Relaxed structures from a DFT study of one Cl2 molecule in organosilicate glass (SiCOH) with CH2 as a quarter of its bridges (modelled as Si32C16O48H32)

They can include metastable forms, forms that only their symmetry keeps from distorting, and reference structures, such as a clean host or a free molecule. Many lattices were held, and may come from another functional. Learned potentials proposed many of the starting structures, and made any amorphous part.

A cell of the film with one added Cl2 (16 C, 2 Cl, 32 H, 48 O and 32 Si atoms), relaxed in r2SCAN+rVV10:
130
Lattice="11.7516 0.0653 0.281 0.067 12.158 -0.0849 0.2799 -0.0834 11.991" pbc="T T T"
H 4.813 8.004 0.13
H 5.215 3.309 0.193
C 4.534 11.608 0.151
H 5.155 0.304 0.287
Si 2.808 6.604 0.532
O 2.002 0.643 0.658
C 4.581 7.09 0.692
Si 8.156 7.232 0.742
O 7.253 10.427 0.901
C 5.281 4.095 0.958
Si 1.706 2.177 1.074
O 1.73 7.674 1.149
O 0.151 10.896 1.154
O 2.692 5.24 1.439
O 9.431 6.631 1.545
H 6.125 3.831 1.609
Si 10.296 11.159 1.587
O 0.295 2.219 1.829
H 4.768 7.299 1.751
O 7.18 7.982 1.826
H 9.365 1.302 1.867
Si 4.22 10.998 1.875
O 2.921 2.712 2.004
Si 3.735 4.122 1.989
O 2.688 10.511 2.009
Si 6.742 9.51 2.14
O 5.152 9.705 2.259
O 9.766 9.855 2.439
Si 1.145 10.728 2.454
C 9.827 0.586 2.559
Si 1.152 7.784 2.669
O 4.566 12.139 2.981
Si 10.042 6.508 3.056
O 11.623 6.871 3.08
O 0.705 9.285 3.084
H 9.081 0.371 3.337
Si 11.338 1.4 3.314
O 4.158 4.441 3.532
O 9.861 4.954 3.52
O 7.446 9.885 3.557
C 0.77 0.006 3.654
O 2.372 7.384 3.656
Si 9.011 9.439 3.818
H 1.718 0.495 3.916
C 9.132 7.637 4.209
H 8.106 7.254 4.298
H 0.44 11.796 4.526
Si 4.621 0.475 4.598
O 4.2 2.045 4.628
H 0.434 2.81 4.607
C 11.131 2.588 4.73
H 4.975 6.733 4.702
Si 4.714 3.557 4.768
O 6.343 3.576 4.796
H 7.068 0.707 4.888
Si 10.152 4.14 4.903
O 9.559 10.343 5.052
Si 2.628 7.083 5.225
H 9.612 7.508 5.189
H 6.532 11.299 5.334
C 6.251 0.218 5.433
O 3.56 11.881 5.445
O 1.798 5.718 5.537
H 10.868 1.994 5.617
C 4.416 6.957 5.622
O 8.769 3.772 5.659
O 10.939 5.211 5.866
H 4.762 7.935 5.982
Si 7.234 3.81 6.172
O 4.25 4.205 6.178
O 1.998 8.253 6.182
H 7.177 6.284 6.429
Si 0.539 5.295 6.464
O 11.195 8.918 6.581
Si 10.14 10.149 6.551
Si 4.85 5.607 6.816
O 2.047 1.448 6.94
C 6.711 5.429 6.937
O 10.935 11.528 6.909
Si 3.178 0.294 7.022
O 0.916 3.84 7.047
Si 6.169 0.841 7.199
Si 0.707 8.292 7.166
H 7.927 9.399 7.302
C 6.957 2.497 7.468
O 4.572 0.878 7.612
Si 0.99 2.4 7.708
C 0.323 6.586 7.77
C 8.804 9.837 7.794
O 2.685 11.235 7.848
H 7.949 2.293 7.9
O 11.262 1.787 7.954
H 7.043 5.452 7.983
O 6.954 11.96 8.162
Si 10.883 0.27 8.349
H 6.379 2.961 8.283
O 4.104 5.789 8.255
O 1.008 9.292 8.415
Cl 4.665 9.544 8.383
H 11.073 6.605 8.495
H 9.186 9.062 8.474
H 1.043 6.359 8.568
Si 8.255 11.281 8.823
Si 1.577 10.724 8.944
O 9.408 0.216 9.003
O 0.333 11.781 8.984
O 1.402 2.555 9.249
Cl 5.97 8.27 9.196
O 3.725 3.668 9.807
Si 4.027 5.27 9.791
H 2.598 7.19 10.249
Si 2.637 2.575 10.269
O 7.927 10.82 10.347
O 3.34 1.114 10.355
O 5.503 5.439 10.474
H 8.484 8.008 10.473
H 1.752 5.69 10.638
H 2.984 9.725 10.628
C 2.309 10.591 10.616
C 2.719 6.204 10.726
H 10.05 8.233 11.245
H 1.495 10.357 11.316
C 8.968 8.336 11.402
Si 3.224 12.036 11.35
H 5.329 10.76 11.549
O 1.993 2.977 11.702
Si 8.591 10.144 11.663
Si 5.923 5.613 12.058
O 7.525 5.958 12.099
O 9.938 10.961 12.082

A cell of the film with one added Cl2 (16 C, 2 Cl, 32 H, 48 O and 32 Si atoms), relaxed in r2SCAN+rVV10:
130
Lattice="11.7516 0.0653 0.281 0.067 12.158 -0.0849 0.2799 -0.0834 11.991" pbc="T T T"
H 5.138 3.312 0.127
O 7.243 6.001 0.166
H 4.816 8.002 0.159
C 4.562 11.639 0.178
H 5.169 0.345 0.343
Si 2.806 6.605 0.54
O 1.987 0.641 0.621
C 4.581 7.082 0.712
Si 8.147 7.216 0.758
C 5.246 4.072 0.914
O 7.257 10.416 0.911
Si 1.696 2.174 1.048
O 0.159 10.875 1.133
O 1.731 7.675 1.16
O 2.679 5.234 1.437
H 6.099 3.765 1.533
O 9.439 6.648 1.555
Si 10.305 11.141 1.567
H 9.381 1.292 1.808
O 0.282 2.222 1.798
H 4.765 7.284 1.773
O 7.176 7.975 1.844
Si 4.231 11.006 1.886
O 2.904 2.702 1.993
Si 3.724 4.11 1.976
O 2.696 10.524 2.005
Si 6.743 9.504 2.153
O 5.153 9.706 2.271
Si 1.148 10.729 2.44
C 9.828 0.581 2.516
O 9.775 9.858 2.451
Si 1.152 7.785 2.679
O 4.578 12.148 2.986
Si 10.041 6.515 3.067
O 11.622 6.874 3.092
O 0.716 9.29 3.088
H 9.065 0.374 3.279
Si 11.328 1.402 3.288
O 4.169 4.432 3.512
O 9.851 4.959 3.525
C 0.763 0.013 3.63
O 7.45 9.887 3.565
O 2.364 7.372 3.669
Si 9.017 9.446 3.829
H 1.708 0.504 3.895
C 9.134 7.643 4.223
H 8.107 7.263 4.311
H 0.43 11.804 4.503
Si 4.623 0.482 4.604
O 4.206 2.053 4.633
H 0.423 2.799 4.596
C 11.119 2.584 4.714
H 4.97 6.789 4.705
Si 4.718 3.565 4.764
O 6.347 3.586 4.806
H 7.067 0.722 4.91
Si 10.149 4.142 4.906
O 9.556 10.35 5.066
Si 2.616 7.086 5.241
H 9.614 7.513 5.203
H 6.537 11.306 5.338
C 6.249 0.223 5.445
O 3.556 11.881 5.432
H 10.855 1.98 5.595
O 1.8 5.716 5.57
C 4.41 6.984 5.631
O 8.77 3.775 5.674
O 10.942 5.215 5.861
H 4.736 7.963 6.007
Si 7.234 3.808 6.185
O 4.25 4.228 6.168
O 1.979 8.26 6.186
H 7.198 6.279 6.436
Si 0.526 5.299 6.483
O 11.176 8.921 6.608
Si 10.121 10.15 6.572
Si 4.853 5.626 6.808
O 2.025 1.462 6.876
C 6.713 5.434 6.944
O 10.914 11.524 6.945
Si 3.151 0.3 7.002
O 0.882 3.844 7.078
Si 6.143 0.842 7.211
Si 0.697 8.298 7.184
H 7.898 9.39 7.31
C 6.957 2.488 7.476
O 4.543 0.898 7.599
Si 0.987 2.388 7.7
C 0.309 6.595 7.783
C 8.772 9.834 7.805
O 2.642 11.268 7.833
H 7.957 2.26 7.879
O 11.259 1.773 7.995
H 7.013 5.475 8
O 6.908 11.95 8.183
H 6.414 2.954 8.314
O 4.127 5.835 8.255
Si 10.864 0.26 8.391
O 1.012 9.292 8.432
H 11.055 6.619 8.499
H 9.159 9.063 8.487
H 1.018 6.36 8.588
Si 8.222 11.279 8.834
Si 1.578 10.736 8.942
O 9.376 0.214 9.022
O 0.301 11.755 9.033
O 1.466 2.504 9.223
Cl 9.244 4.606 9.366
O 3.741 3.708 9.807
Si 4.038 5.311 9.79
Si 2.679 2.586 10.26
H 2.584 7.216 10.27
O 3.424 1.15 10.38
H 3.195 9.815 10.427
O 7.895 10.796 10.353
O 5.513 5.503 10.466
H 8.342 7.979 10.497
H 1.758 5.701 10.634
C 2.424 10.589 10.563
C 2.719 6.224 10.729
Cl 10.594 4.322 10.795
H 9.968 8.168 11.149
H 1.718 10.196 11.307
Si 3.266 12.055 11.345
C 8.903 8.303 11.385
H 5.38 10.811 11.573
O 1.99 2.985 11.679
Si 8.577 10.116 11.661
Si 5.919 5.609 12.062
O 9.939 10.912 12.066

A cell of the film with one added Cl2 (16 C, 2 Cl, 32 H, 48 O and 32 Si atoms), relaxed in r2SCAN+rVV10:
130
Lattice="11.7516 0.0653 0.281 0.067 12.158 -0.0849 0.2799 -0.0834 11.991" pbc="T T T"
H 5.17 3.319 0.144
O 7.224 6.039 0.135
H 4.793 8.01 0.14
C 4.564 11.657 0.173
H 5.154 0.374 0.347
Si 2.793 6.598 0.532
O 1.99 0.638 0.616
C 4.563 7.093 0.699
Si 8.14 7.229 0.751
C 5.259 4.088 0.924
O 7.258 10.427 0.914
Si 1.708 2.171 1.05
O 0.159 10.883 1.136
O 1.717 7.668 1.15
O 2.682 5.231 1.436
O 9.426 6.624 1.543
H 6.115 3.802 1.55
Si 10.305 11.152 1.573
H 9.373 1.295 1.835
O 0.302 2.215 1.813
H 4.746 7.301 1.758
O 7.18 7.985 1.845
Si 4.231 11.016 1.882
O 2.922 2.696 1.99
Si 3.73 4.111 1.976
O 2.697 10.53 2.004
Si 6.741 9.514 2.153
O 5.151 9.712 2.262
O 9.772 9.861 2.447
Si 1.149 10.73 2.441
C 9.831 0.583 2.535
Si 1.144 7.782 2.67
O 4.584 12.149 2.991
Si 10.032 6.51 3.062
O 11.61 6.875 3.082
O 0.715 9.288 3.081
H 9.081 0.37 3.309
Si 11.337 1.4 3.296
O 4.164 4.434 3.516
O 9.848 4.954 3.518
C 0.763 0.005 3.642
O 7.448 9.894 3.567
O 2.354 7.367 3.661
Si 9.012 9.444 3.824
H 1.708 0.491 3.92
C 9.12 7.639 4.21
H 8.092 7.262 4.293
H 0.42 11.788 4.507
Si 4.631 0.485 4.608
O 4.206 2.054 4.638
H 0.428 2.808 4.596
C 11.125 2.585 4.716
H 4.968 6.793 4.701
Si 4.717 3.568 4.766
O 6.346 3.587 4.802
H 7.076 0.737 4.908
Si 10.147 4.137 4.9
O 9.558 10.334 5.068
Si 2.61 7.079 5.232
H 9.597 7.504 5.19
H 6.552 11.32 5.34
C 6.262 0.237 5.448
O 3.57 11.879 5.439
H 10.863 1.987 5.601
O 1.8 5.706 5.562
C 4.404 6.987 5.625
O 8.769 3.771 5.668
O 10.939 5.215 5.852
H 4.724 7.968 6
Si 7.234 3.82 6.179
O 4.253 4.232 6.171
O 1.965 8.244 6.184
H 7.184 6.292 6.392
Si 0.527 5.284 6.471
O 11.161 8.891 6.619
Si 10.117 10.128 6.574
Si 4.855 5.633 6.807
O 2.048 1.45 6.912
C 6.716 5.452 6.924
O 10.922 11.495 6.944
Si 3.172 0.285 7.016
O 0.88 3.823 7.05
Si 6.159 0.857 7.214
Si 0.69 8.274 7.188
H 7.886 9.394 7.319
C 6.949 2.514 7.483
O 4.561 0.886 7.61
Si 0.99 2.381 7.701
C 0.302 6.567 7.784
C 8.767 9.829 7.809
O 2.668 11.237 7.832
H 7.942 2.311 7.916
O 11.272 1.747 7.965
H 7.055 5.498 7.968
O 6.934 11.972 8.188
H 6.375 2.983 8.298
O 4.123 5.84 8.252
Si 10.891 0.238 8.382
O 1.016 9.272 8.432
H 11.045 6.586 8.492
H 9.148 9.057 8.493
H 1.006 6.33 8.592
Si 8.232 11.278 8.839
Si 1.599 10.711 8.939
O 9.407 0.194 9.036
O 0.33 11.742 9.024
O 1.427 2.534 9.235
O 3.732 3.695 9.782
Si 4.025 5.299 9.781
Si 2.661 2.586 10.254
H 2.55 7.19 10.261
O 3.389 1.137 10.351
O 7.898 10.804 10.357
O 5.495 5.494 10.464
H 8.383 7.998 10.494
H 3.203 9.795 10.454
H 1.745 5.666 10.645
C 2.43 10.571 10.568
C 2.7 6.203 10.725
Cl 9.745 2.247 11.024
H 9.994 8.197 11.182
H 1.714 10.19 11.309
Si 3.261 12.052 11.335
C 8.923 8.322 11.394
H 5.401 10.84 11.572
O 2.011 2.985 11.686
Si 8.582 10.132 11.669
Cl 10.061 3.865 12.147
Si 5.906 5.622 12.055
O 9.939 10.934 12.071

A cell of the film with one added Cl2 (16 C, 2 Cl, 32 H, 48 O and 32 Si atoms), relaxed in r2SCAN+rVV10:
130
Lattice="11.7516 0.0653 0.281 0.067 12.158 -0.0849 0.2799 -0.0834 11.991" pbc="T T T"
H 5.161 3.311 0.147
H 4.787 8.004 0.143
C 4.536 11.659 0.179
H 5.12 0.381 0.355
Si 2.787 6.596 0.539
O 1.961 0.633 0.627
C 4.56 7.085 0.701
Si 8.132 7.228 0.752
C 5.257 4.083 0.924
O 7.239 10.43 0.921
Si 1.687 2.167 1.063
O 0.139 10.881 1.147
O 1.711 7.664 1.159
O 2.676 5.224 1.437
O 9.414 6.634 1.547
H 6.11 3.797 1.554
Si 10.286 11.154 1.585
H 9.365 1.302 1.843
O 0.294 2.223 1.844
H 4.747 7.292 1.759
O 7.159 7.981 1.839
Si 4.21 11.011 1.887
O 2.923 2.688 1.975
Si 3.726 4.105 1.976
O 2.676 10.526 2.01
Si 6.723 9.509 2.155
O 5.132 9.708 2.262
C 9.817 0.588 2.543
O 9.752 9.865 2.459
Si 1.129 10.725 2.452
Si 1.131 7.777 2.677
O 4.561 12.142 2.999
Si 10.019 6.503 3.059
O 11.6 6.868 3.087
O 0.697 9.281 3.088
H 9.061 0.379 3.313
Si 11.32 1.398 3.316
O 4.157 4.424 3.516
O 9.835 4.948 3.521
O 7.426 9.881 3.572
C 0.744 -0.002 3.657
O 2.345 7.367 3.667
Si 8.993 9.436 3.832
H 1.69 0.481 3.936
C 9.108 7.63 4.212
H 8.08 7.251 4.293
H 0.401 11.779 4.52
Si 4.61 0.479 4.615
O 4.181 2.047 4.642
H 0.401 2.794 4.628
C 11.099 2.579 4.736
H 4.953 6.788 4.714
Si 4.7 3.557 4.771
O 6.327 3.571 4.815
H 7.052 0.743 4.906
Si 10.129 4.138 4.907
O 9.532 10.323 5.082
Si 2.596 7.079 5.238
H 9.582 7.495 5.194
H 6.542 11.32 5.336
C 6.244 0.235 5.447
O 3.553 11.873 5.452
H 10.823 1.982 5.617
O 1.784 5.704 5.559
C 4.387 6.981 5.636
O 8.75 3.778 5.676
O 10.923 5.213 5.86
H 4.71 7.96 6.016
Si 7.216 3.811 6.192
O 4.229 4.224 6.172
O 1.951 8.242 6.191
H 7.163 6.279 6.415
Si 0.516 5.28 6.473
O 11.143 8.876 6.622
Si 10.101 10.116 6.584
Si 4.832 5.621 6.813
O 2.044 1.447 6.936
C 6.69 5.439 6.94
Si 3.162 0.276 7.032
O 0.872 3.817 7.045
O 10.915 11.479 6.952
Si 6.148 0.845 7.218
Si 0.673 8.269 7.193
H 7.88 9.366 7.343
C 6.944 2.499 7.492
O 4.552 0.878 7.621
Si 0.971 2.377 7.703
C 0.307 6.558 7.793
C 8.758 9.814 7.827
O 2.657 11.229 7.848
H 7.939 2.289 7.917
O 11.257 1.741 7.957
H 7.022 5.48 7.986
O 6.917 11.949 8.181
H 6.377 2.964 8.314
O 4.094 5.821 8.257
Si 10.868 0.235 8.384
O 0.991 9.273 8.435
H 11.064 6.562 8.533
H 9.15 9.051 8.514
H 1.039 6.324 8.578
Si 8.22 11.272 8.843
Si 1.575 10.71 8.946
O 9.384 0.193 9.022
O 0.314 11.75 9.028
O 1.388 2.552 9.246
O 3.707 3.687 9.807
Si 4.006 5.292 9.79
Si 2.628 2.582 10.265
H 2.545 7.192 10.268
O 3.345 1.13 10.355
O 7.88 10.809 10.364
O 5.482 5.483 10.464
H 8.368 8.008 10.497
H 3.17 9.786 10.467
C 2.398 10.563 10.579
H 1.73 5.676 10.653
C 2.69 6.204 10.732
Cl 10.464 2.74 11.071
H 9.979 8.206 11.183
H 1.679 10.185 11.318
Si 3.229 12.045 11.345
C 8.909 8.329 11.398
Cl 8.523 2.555 11.457
H 5.377 10.848 11.574
O 1.96 2.975 11.693
Si 8.565 10.139 11.675
Si 5.905 5.617 12.052
O 7.505 5.948 12.119
O 9.92 10.942 12.083

A cell of the film with one added Cl2 (16 C, 2 Cl, 32 H, 48 O and 32 Si atoms), relaxed in r2SCAN+rVV10:
130
Lattice="12.08 0.0068 0.0927 0.0092 11.5785 -0.2185 0.0942 -0.2168 11.8765" pbc="T T T"
H 6.536 4.467 0.003
O 8.846 7.139 0.073
O 8.515 0.615 0.177
O 2.387 2.047 0.37
H 10.324 3.946 0.359
H 1.324 9.55 0.398
C 6.701 5.414 0.527
Si 8.543 5.641 0.709
O 11.249 8.016 0.694
H 3.91 6.673 0.759
Si 3.264 0.836 1.006
Si 1.518 3.284 0.969
O 4.731 1.367 1.373
C 1.492 9.329 1.449
H 2.522 8.967 1.549
Si 8.266 1.015 1.742
Si 11.405 1.461 1.668
O 7.152 2.218 1.728
O 1.108 6.544 1.814
C 4.042 6.458 1.831
Si 0.294 7.971 1.795
O 0.315 2.715 1.888
O 2.434 4.222 1.873
H 6.856 10.658 1.888
Si 5.578 5.395 2.013
O 12.009 0.072 2.253
O 5.194 3.836 2.344
H 4.257 7.42 2.316
O 2.564 0.293 2.367
Si 5.657 2.286 2.373
Si 2.429 5.753 2.387
Si 1.297 10.883 2.396
C 9.794 1.763 2.468
H 9.614 2.845 2.49
C 9.151 5.79 2.48
H 9.708 6.735 2.485
C 7.6 11.17 2.519
H 9.888 5.017 2.734
H 8.396 10.435 2.709
O 6.391 6.014 3.304
H 10.698 8.919 3.433
H 9.891 1.449 3.517
C 11.587 8.282 3.552
Si 7.915 5.851 3.861
O 2.272 5.61 4.003
H 11.259 7.342 4.016
O 1.178 10.563 3.989
C 5.661 1.574 4.079
H 4.809 10.18 4.131
Si 6.743 0.059 4.342
H 4.634 1.348 4.398
O 8.043 4.401 4.639
O 2.095 8.172 4.574
Si 0.733 9.11 4.594
H 6.226 9.258 4.584
H 7.965 8.173 4.734
H 6.016 2.367 4.751
C 5.713 10.212 4.764
C 8.203 7.182 5.138
Si 2.186 6.668 5.199
H 9.287 7.201 5.347
O 7.958 0.361 5.44
O 0.848 6.463 6.101
O 3.478 6.488 6.133
H 0.496 1.799 6.236
Si 8.312 4.107 6.204
C 0.13 9.234 6.335
H 0.776 3.537 6.414
H 11.191 9.648 6.444
O 9.918 4.014 6.476
Si 5.065 10.215 6.488
O 7.639 2.694 6.62
O 4.033 8.981 6.747
Si 8.327 1.225 6.751
Si 7.445 6.885 6.817
O 9.93 1.45 6.938
C 0.393 2.645 6.927
O 5.853 7.131 6.916
H 0.777 9.931 6.886
O 4.255 0.033 6.971
O 7.625 5.271 7.087
Si 4.306 7.433 7.144
Si 0.226 7.567 7.144
Si 10.673 2.858 7.364
O 10.86 6.988 7.63
H 8.489 8.878 7.73
O 6.205 10.094 7.671
O 7.827 0.528 8.099
C 8.258 7.887 8.137
O 2.886 1.827 8.254
O 1.218 7.695 8.416
Si 3.848 0.549 8.468
Si 1.386 2.411 8.466
O 3.8 7.153 8.664
Si 6.777 11.213 8.723
Si 9.745 7.084 8.809
O 10.356 3.2 8.944
H 7.53 8.038 8.943
O 2.991 10.928 8.943
H 10.593 10.39 9.003
O 1.597 3.903 9.074
Cl 5.808 4.443 9.067
H 9.94 0.443 9.201
H 5.804 1.781 9.332
O 9.273 5.602 9.277
C 5.398 0.772 9.468
O 0.582 1.427 9.485
Si 2.413 7.437 9.465
C 10.37 11.253 9.644
O 7.628 10.496 9.918
Si 10.194 4.466 9.976
O 10.463 7.883 10.039
O 11.631 5.236 10.119
Si 1.089 4.833 10.284
Cl 4.462 3.912 10.441
O 2.011 6.167 10.396
O 2.621 8.757 10.383
Si 2.489 10.374 10.366
H 5.172 0.666 10.533
Si 11.913 0.38 10.56
O 0.933 10.777 10.595
Si 8.993 10.786 10.801
H 8.873 3.182 11.598
O 1.084 3.959 11.628
C 9.547 4.048 11.649
Si 10.062 8.023 11.606
O 3.412 11.009 11.554
H 6.47 5.982 11.708
O 9.407 9.507 11.74
O 11.49 1.151 11.922

A cell of the film with one added Cl2 (16 C, 2 Cl, 32 H, 48 O and 32 Si atoms), relaxed in r2SCAN+rVV10:
130
Lattice="12.08 0.0068 0.0927 0.0092 11.5785 -0.2185 0.0942 -0.2168 11.8765" pbc="T T T"
H 6.525 4.362 -0.022
O 8.818 7.115 0.013
O 8.535 0.597 0.22
O 2.394 2.022 0.395
H 10.344 3.971 0.353
H 1.252 9.543 0.396
C 6.672 5.335 0.464
Cl 6.12 9.075 0.522
Si 8.515 5.62 0.66
H 3.878 6.626 0.7
O 11.217 7.959 0.701
Si 3.257 0.8 1.031
Si 1.528 3.263 0.99
O 4.729 1.312 1.412
C 1.448 9.309 1.44
H 2.484 8.957 1.51
Si 11.4 1.468 1.684
O 7.143 2.212 1.735
Si 8.277 1.029 1.773
C 4.03 6.432 1.773
O 1.099 6.52 1.834
Si 0.27 7.938 1.8
O 0.33 2.698 1.919
O 2.432 4.2 1.903
H 6.803 10.781 1.942
Si 5.557 5.361 1.963
O 11.982 0.06 2.243
H 4.261 7.403 2.231
O 5.162 3.808 2.315
O 2.54 0.258 2.382
Si 5.649 2.269 2.384
Si 2.437 5.739 2.383
C 9.115 5.805 2.432
H 9.654 6.76 2.422
Si 1.262 10.861 2.396
C 9.797 1.792 2.491
H 9.621 2.875 2.499
C 7.605 11.204 2.567
H 9.869 5.05 2.689
H 8.353 10.413 2.712
O 6.366 5.981 3.254
H 9.897 1.491 3.543
H 10.684 8.883 3.452
C 11.573 8.245 3.562
Si 7.89 5.856 3.822
O 2.344 5.62 4.004
H 11.248 7.303 4.023
O 1.131 10.545 3.989
C 5.676 1.602 4.108
H 4.794 10.226 4.153
Si 6.75 0.085 4.386
H 4.654 1.395 4.453
O 8.061 4.417 4.611
O 2.101 8.176 4.58
Si 0.718 9.085 4.598
H 6.207 9.282 4.579
H 6.053 2.413 4.747
H 7.874 8.189 4.663
C 5.705 10.238 4.776
C 8.148 7.213 5.081
Si 2.211 6.67 5.199
H 9.235 7.27 5.264
O 7.954 0.359 5.497
O 0.852 6.431 6.063
Si 8.356 4.134 6.175
O 3.478 6.51 6.172
H 0.55 1.816 6.256
C 0.131 9.196 6.345
H 0.81 3.556 6.424
O 9.965 4.01 6.428
H 11.193 9.61 6.473
Si 5.085 10.237 6.508
O 7.675 2.728 6.608
Si 8.345 1.257 6.777
Si 7.463 6.906 6.794
O 4.069 8.993 6.782
O 9.954 1.455 6.941
C 0.428 2.666 6.941
H 0.787 9.885 6.896
O 4.261 0.043 6.998
O 5.867 7.112 6.979
O 7.709 5.311 7.053
Si 0.23 7.514 7.124
Si 4.324 7.444 7.174
Si 10.701 2.868 7.346
O 10.869 6.933 7.613
H 8.598 8.892 7.652
O 6.239 10.145 7.678
O 7.834 0.607 8.146
C 8.309 7.926 8.084
O 2.897 1.826 8.282
O 1.228 7.603 8.392
Si 3.851 0.547 8.497
Si 1.406 2.428 8.488
O 3.815 7.179 8.705
Si 6.793 11.259 8.746
Si 9.756 7.079 8.789
O 10.365 3.215 8.92
H 7.583 8.14 8.876
H 10.603 10.421 9.014
O 2.993 10.922 8.963
O 1.667 3.904 9.116
H 9.928 0.466 9.224
O 9.281 5.608 9.281
H 5.759 1.821 9.409
C 5.39 0.792 9.509
O 0.577 1.461 9.501
Si 2.394 7.42 9.479
C 10.372 11.278 9.659
O 7.644 10.528 9.929
Si 10.21 4.468 9.964
O 10.481 7.874 10.021
O 11.657 5.221 10.115
Si 1.109 4.82 10.315
O 2.039 6.152 10.432
O 2.51 8.759 10.374
Si 2.462 10.376 10.381
Si 11.904 0.417 10.576
H 5.159 0.638 10.569
O 0.922 10.821 10.618
Cl 5.491 8.127 10.697
Si 9.008 10.788 10.82
H 8.918 3.149 11.585
C 9.561 4.037 11.632
H 6.428 5.87 11.616
Si 10.054 7.995 11.586
O 3.401 10.976 11.573
O 1.081 3.943 11.656
O 9.425 9.49 11.729
O 11.475 1.19 11.936

A cell of the film with one added Cl2 (16 C, 2 Cl, 32 H, 48 O and 32 Si atoms), relaxed in r2SCAN+rVV10:
130
Lattice="12.08 0.0068 0.0927 0.0092 11.5785 -0.2185 0.0942 -0.2168 11.8765" pbc="T T T"
O 8.793 7.12 0.023
O 11.387 1.349 0.064
O 8.522 0.607 0.181
H 10.28 3.931 0.339
O 2.387 2.037 0.402
C 6.631 5.4 0.447
H 1.218 9.565 0.411
Si 8.489 5.615 0.644
H 3.852 6.655 0.731
O 11.189 7.973 0.727
Si 3.244 0.813 1.037
Si 1.515 3.274 0.993
O 4.719 1.316 1.413
H 2.459 8.965 1.509
C 1.425 9.325 1.452
Si 8.264 1.024 1.738
Si 11.387 1.461 1.684
O 7.135 2.214 1.697
C 4.009 6.447 1.8
O 1.079 6.535 1.845
Si 0.248 7.954 1.82
O 0.307 2.703 1.904
O 2.409 4.212 1.918
H 6.882 10.65 1.919
Si 5.539 5.372 1.966
O 11.967 0.069 2.284
O 5.158 3.813 2.297
H 4.242 7.41 2.273
O 2.528 0.273 2.389
Si 5.651 2.274 2.364
Si 2.41 5.75 2.404
C 9.101 5.777 2.414
H 9.661 6.72 2.404
Si 1.254 10.873 2.415
C 9.776 1.794 2.466
H 9.601 2.876 2.461
C 7.624 11.184 2.534
H 9.841 5.005 2.664
H 8.434 10.467 2.729
O 6.362 5.977 3.253
H 9.864 1.503 3.523
H 10.669 8.898 3.48
C 11.561 8.263 3.586
Si 7.889 5.845 3.814
O 2.306 5.623 4.024
O 1.14 10.557 4.008
C 5.719 1.618 4.089
H 11.241 7.321 4.051
H 4.793 10.258 4.134
Si 6.77 0.081 4.355
H 4.71 1.445 4.488
O 8.062 4.405 4.602
O 2.089 8.18 4.578
H 7.883 8.182 4.643
Si 0.716 9.1 4.616
H 6.193 9.292 4.555
H 6.163 2.421 4.694
C 5.706 10.256 4.754
C 8.161 7.209 5.064
Si 2.204 6.683 5.216
H 9.249 7.266 5.241
O 7.972 0.356 5.473
O 0.869 6.461 6.117
Si 8.38 4.126 6.163
O 3.489 6.529 6.16
H 0.556 1.78 6.252
H 0.844 3.518 6.428
O 9.992 3.995 6.4
C 0.149 9.228 6.367
H 11.214 9.649 6.502
Si 5.089 10.245 6.486
O 7.714 2.719 6.607
Cl 4.71 3.647 6.638
O 4.08 8.998 6.747
Si 8.365 1.24 6.765
Si 7.476 6.904 6.778
O 9.973 1.436 6.938
C 0.441 2.631 6.936
O 5.88 7.113 6.94
H 0.816 9.921 6.899
O 4.257 0.042 6.998
O 7.749 5.314 7.038
Si 4.34 7.456 7.163
Si 0.248 7.558 7.166
Si 10.716 2.855 7.332
O 10.881 6.979 7.637
H 8.566 8.903 7.67
O 6.246 10.137 7.651
O 7.846 0.585 8.131
C 8.297 7.925 8.087
O 2.869 1.766 8.34
O 1.231 7.67 8.446
Si 3.854 0.509 8.512
Si 1.387 2.388 8.501
Cl 5.013 4.252 8.497
O 3.829 7.211 8.688
Si 6.798 11.242 8.729
Si 9.753 7.098 8.798
O 10.375 3.226 8.9
H 7.555 8.114 8.872
H 10.606 10.352 9.033
O 3.026 10.858 8.971
O 1.637 3.872 9.113
H 9.947 0.404 9.2
O 9.285 5.619 9.273
H 5.76 1.792 9.406
C 5.399 0.761 9.509
O 0.541 1.428 9.502
Si 2.432 7.425 9.489
C 10.372 11.224 9.657
Si 10.21 4.474 9.949
O 7.631 10.497 9.919
O 10.461 7.887 10.044
O 11.656 5.227 10.12
Si 1.109 4.814 10.304
O 2.064 6.129 10.402
O 2.6 8.726 10.442
Si 2.487 10.342 10.397
Si 11.902 0.364 10.577
H 5.181 0.604 10.571
O 0.936 10.772 10.598
Si 8.991 10.771 10.81
H 8.858 3.16 11.52
C 9.521 4.032 11.6
Si 10.029 8.002 11.606
O 3.398 10.987 11.586
O 1.081 3.955 11.656
H 6.415 6.016 11.676
H 6.526 4.263 11.757
O 9.382 9.488 11.753
